Relaxed structures from a DFT study of SiF3 adsorbed on Si-terminated hexagonal MoSi2(10-11)

They can include metastable forms and reference structures, such as a clean host or a free molecule. Learned potentials proposed many of the starting structures, and made any amorphous part.

A slab (F3Mo18Si43), relaxed in rev-vdW-DF2 with the first 27 atoms held:
64
Lattice="10.3614 0 0 -1.1248 10.3002 0 0 0 22.5" pbc="T T F"
Si 4.466 0.665 6
Si 9.451 2.389 6.018
Si 7.545 4.098 6
Si 2.169 5.822 6.018
Si 0.262 7.532 6
Si 5.248 9.255 6.018
Si 1.502 1.751 6.596
Si 4.58 5.184 6.596
Si 7.659 8.617 6.596
Si 7.383 1.099 7.139
Mo 5.476 2.832 7.148
Si 0.1 4.532 7.139
Mo 8.555 6.265 7.148
Si 3.179 7.965 7.139
Mo 1.273 9.699 7.148
Mo 9.818 0.487 7.717
Mo 2.536 3.92 7.717
Mo 5.614 7.354 7.717
Si 3.408 1.566 8.296
Mo 8.417 3.292 8.287
Si 6.487 4.999 8.296
Mo 1.134 6.726 8.287
Si -0.796 8.433 8.296
Mo 4.213 10.159 8.287
Si 0.491 2.657 8.839
Si 3.57 6.09 8.839
Si 6.649 9.524 8.839
Si 1.371 0.377 9.379
Si 6.365 2.1 9.433
Si 4.473 3.802 9.377
Si 9.445 5.534 9.425
Si 7.556 7.237 9.372
Si 2.168 8.971 9.433
Si 4.584 8.332 10.046
Si 8.773 1.481 10.088
Si 1.491 4.904 10.077
Mo 2.343 2.547 10.478
Mo 5.429 5.986 10.48
Mo 8.516 9.423 10.472
Si 4.273 0.842 10.617
Si 7.352 4.267 10.587
Si 0.077 7.705 10.593
Mo 6.721 0.178 11.174
Mo 9.781 3.626 11.178
Mo 2.503 7.052 11.15
Mo 5.261 3.055 11.618
Mo 8.345 6.479 11.615
Mo 1.076 9.909 11.698
Si 6.468 8.126 11.82
Si 0.327 1.291 11.852
Si 3.393 4.712 11.852
Si 7.657 2.412 12.236
Si 0.395 5.825 12.217
Si 3.523 9.206 12.175
Si 8.792 0.051 12.828
Si 3.207 1.814 12.838
Si 1.487 3.485 12.832
Si 6.312 5.178 12.836
Si 9.263 8.573 12.798
Si 4.559 6.868 12.851
Si 1.338 9.422 14.198
F 1.147 7.897 14.717
F 2.858 9.691 14.758
F 0.449 10.298 15.214

A slab (F3Mo18Si43), relaxed in rev-vdW-DF2 with the first 27 atoms held:
64
Lattice="10.3614 0 0 -1.1248 10.3002 0 0 0 22.5" pbc="T T F"
Si 4.466 0.665 6
Si 9.451 2.389 6.018
Si 7.545 4.098 6
Si 2.169 5.822 6.018
Si 0.262 7.532 6
Si 5.248 9.255 6.018
Si 1.502 1.751 6.596
Si 4.58 5.184 6.596
Si 7.659 8.617 6.596
Si 7.383 1.099 7.139
Mo 5.476 2.832 7.148
Si 0.1 4.532 7.139
Mo 8.555 6.265 7.148
Si 3.179 7.965 7.139
Mo 1.273 9.699 7.148
Mo 9.818 0.487 7.717
Mo 2.536 3.92 7.717
Mo 5.614 7.354 7.717
Si 3.408 1.566 8.296
Mo 8.417 3.292 8.287
Si 6.487 4.999 8.296
Mo 1.134 6.726 8.287
Si -0.796 8.433 8.296
Mo 4.213 10.159 8.287
Si 0.491 2.657 8.839
Si 3.57 6.09 8.839
Si 6.649 9.524 8.839
Si 1.387 0.367 9.376
Si 6.363 2.106 9.432
Si 4.467 3.806 9.373
Si 9.439 5.541 9.437
Si 7.548 7.241 9.368
Si 2.153 8.975 9.424
Si 8.768 1.484 10.087
Si 1.487 4.916 10.098
Si 4.561 8.351 10.078
Mo 2.339 2.553 10.47
Mo 5.415 5.993 10.474
Mo 8.502 9.425 10.463
Si 4.274 0.842 10.593
Si 7.348 4.284 10.586
Si 0.067 7.672 10.64
Mo 2.517 7.077 11.147
Mo 6.708 0.197 11.186
Mo 9.783 3.624 11.182
Mo 5.251 3.058 11.614
Mo 8.322 6.499 11.6
Mo 1.055 9.911 11.619
Si 0.319 1.272 11.836
Si 3.384 4.721 11.842
Si 6.466 8.148 11.809
Si 7.658 2.436 12.233
Si 3.466 9.269 12.224
Si 0.354 5.82 12.387
Si 8.76 0.021 12.816
Si 3.227 1.728 12.824
Si 1.492 3.417 12.804
Si 6.305 5.167 12.836
Si 4.567 6.876 12.821
Si 9.336 8.61 12.809
Si 0.805 6.061 14.685
F 2.333 5.869 15.12
F 0.397 7.493 15.274
F -0.043 4.988 15.511

A slab (F3Mo18Si43), relaxed in rev-vdW-DF2 with the first 27 atoms held:
64
Lattice="10.3614 0 0 -1.1248 10.3002 0 0 0 22.5" pbc="T T F"
Si 4.466 0.665 6
Si 9.451 2.389 6.018
Si 7.545 4.098 6
Si 2.169 5.822 6.018
Si 0.262 7.532 6
Si 5.248 9.255 6.018
Si 1.502 1.751 6.596
Si 4.58 5.184 6.596
Si 7.659 8.617 6.596
Si 7.383 1.099 7.139
Mo 5.476 2.832 7.148
Si 0.1 4.532 7.139
Mo 8.555 6.265 7.148
Si 3.179 7.965 7.139
Mo 1.273 9.699 7.148
Mo 9.818 0.487 7.717
Mo 2.536 3.92 7.717
Mo 5.614 7.354 7.717
Si 3.408 1.566 8.296
Mo 8.417 3.292 8.287
Si 6.487 4.999 8.296
Mo 1.134 6.726 8.287
Si -0.796 8.433 8.296
Mo 4.213 10.159 8.287
Si 0.491 2.657 8.839
Si 3.57 6.09 8.839
Si 6.649 9.524 8.839
Si 1.388 0.372 9.372
Si 6.36 2.107 9.437
Si 4.47 3.807 9.368
Si 9.436 5.541 9.424
Si 7.545 7.234 9.376
Si 2.159 8.973 9.432
Si 8.769 1.483 10.098
Si 1.482 4.917 10.078
Si 4.564 8.35 10.087
Mo 2.336 2.56 10.474
Mo 5.423 5.992 10.463
Mo 8.496 9.42 10.47
Si 4.269 0.85 10.586
Si 7.349 4.239 10.64
Si 0.07 7.709 10.593
Mo 9.8 3.644 11.147
Mo 6.704 0.191 11.182
Mo 2.504 7.064 11.186
Mo 5.244 3.066 11.6
Mo 8.338 6.478 11.619
Mo 1.047 9.925 11.614
Si 0.305 1.288 11.842
Si 3.388 4.715 11.809
Si 6.477 8.138 11.836
Si 0.387 5.836 12.224
Si 3.454 9.303 12.234
Si 7.637 2.387 12.387
Si 3.227 1.734 12.836
Si 1.488 3.443 12.82
Si 6.258 5.177 12.809
Si 4.556 6.888 12.816
Si 9.385 8.595 12.824
Si 7.649 10.283 12.804
Si 8.095 2.632 14.683
F 9.621 2.42 15.117
F 7.709 4.072 15.265
F 7.233 1.575 15.516

A slab (F3Mo18Si43), relaxed in rev-vdW-DF2 with the first 27 atoms held:
64
Lattice="10.3614 0 0 -1.1248 10.3002 0 0 0 22.5" pbc="T T F"
Si 4.466 0.665 6
Si 9.451 2.389 6.018
Si 7.545 4.098 6
Si 2.169 5.822 6.018
Si 0.262 7.532 6
Si 5.248 9.255 6.018
Si 1.502 1.751 6.596
Si 4.58 5.184 6.596
Si 7.659 8.617 6.596
Si 7.383 1.099 7.139
Mo 5.476 2.832 7.148
Si 0.1 4.532 7.139
Mo 8.555 6.265 7.148
Si 3.179 7.965 7.139
Mo 1.273 9.699 7.148
Mo 9.818 0.487 7.717
Mo 2.536 3.92 7.717
Mo 5.614 7.354 7.717
Si 3.408 1.566 8.296
Mo 8.417 3.292 8.287
Si 6.487 4.999 8.296
Mo 1.134 6.726 8.287
Si -0.796 8.433 8.296
Mo 4.213 10.159 8.287
Si 0.491 2.657 8.839
Si 3.57 6.09 8.839
Si 6.649 9.524 8.839
Si 1.394 0.369 9.377
Si 6.367 2.1 9.426
Si 4.477 3.803 9.372
Si 9.45 5.537 9.433
Si 7.529 7.244 9.378
Si 2.161 8.967 9.433
Si 1.505 4.899 10.046
Si 8.774 1.471 10.077
Si 4.569 8.348 10.087
Mo 2.351 2.553 10.481
Mo 5.437 5.99 10.472
Mo 8.501 9.414 10.478
Si 4.273 0.834 10.587
Si 7.359 4.271 10.593
Si 0.07 7.709 10.617
Mo 6.703 0.193 11.178
Mo 9.785 3.619 11.151
Mo 2.517 7.045 11.174
Mo 5.267 3.046 11.615
Mo 1.058 9.921 11.619
Mo 8.359 6.475 11.697
Si 3.389 4.693 11.82
Si 0.314 1.279 11.853
Si 6.484 8.157 11.851
Si 7.677 2.393 12.217
Si 0.444 5.772 12.175
Si 3.453 9.279 12.236
Si 8.77 0.052 12.831
Si 3.232 1.744 12.836
Si 6.185 5.139 12.798
Si 4.588 6.917 12.828
Si 9.365 8.68 12.838
Si 1.48 3.436 12.851
Si 8.626 5.987 14.194
F 8.431 4.463 14.717
F -0.209 6.248 14.745
F 7.748 6.867 15.216
